Relaxed surfaces of Rb2NaBiSe4 (I-42m)

Miller indices refer to the conventional cell with roughly a = 8.3 Å, c = 7.4 Å. A slab's termination, or an adsorbate's site, needn't be the most stable one. Unless it was free, the lattice is the bulk crystal's, which may come from another functional.

A (110) slab with H added as an adsorbate (2 Bi, 1 H, 2 Na, 4 Rb and 8 Se atoms, net moment 1 μB), relaxed in r2SCAN+rVV10 with the first 9 atoms held:
17
Lattice="6.9203 0 0 -2.9796 6.2461 0 0 0 27.6056" pbc="T T F"
Rb -0.287 4.73 6.943
Se 0.728 1.316 7.456
Bi 6.829 0.061 9.585
Na 2.114 2.952 9.574
Se 4.838 3.901 9.59
Se 1.29 5.917 9.664
Se 0.792 1.397 11.64
Rb -0.541 4.709 12.539
Rb 4.409 1.586 12.567
Se 2.781 4.49 13.361
Na 0.058 0.109 15.162
Se 2.836 0.71 15.524
Se -0.68 2.925 15.491
Bi 1.964 3.214 15.522
H 4.606 4.51 17.137
Se 3.33 4.695 17.863
Rb 4.743 1.526 18.125

A (110) slab (2 Bi, 2 Na, 4 Rb and 8 Se atoms), relaxed in r2SCAN+rVV10 with the first 9 atoms held:
16
Lattice="6.9203 0 0 -2.9796 6.2461 0 0 0 27.6056" pbc="T T F"
Rb -0.287 4.73 6.943
Se 0.728 1.316 7.456
Bi 6.829 0.061 9.585
Na 2.114 2.952 9.574
Se 4.838 3.901 9.59
Se 1.29 5.917 9.664
Se 0.792 1.397 11.64
Rb -0.541 4.709 12.539
Rb 4.409 1.586 12.567
Se 2.763 4.522 13.468
Se -0.68 2.785 15.438
Se 2.873 0.783 15.519
Bi 1.877 3.187 15.522
Na -2.829 6.07 15.538
Se 2.692 4.443 17.653
Rb 4.665 1.616 18.165
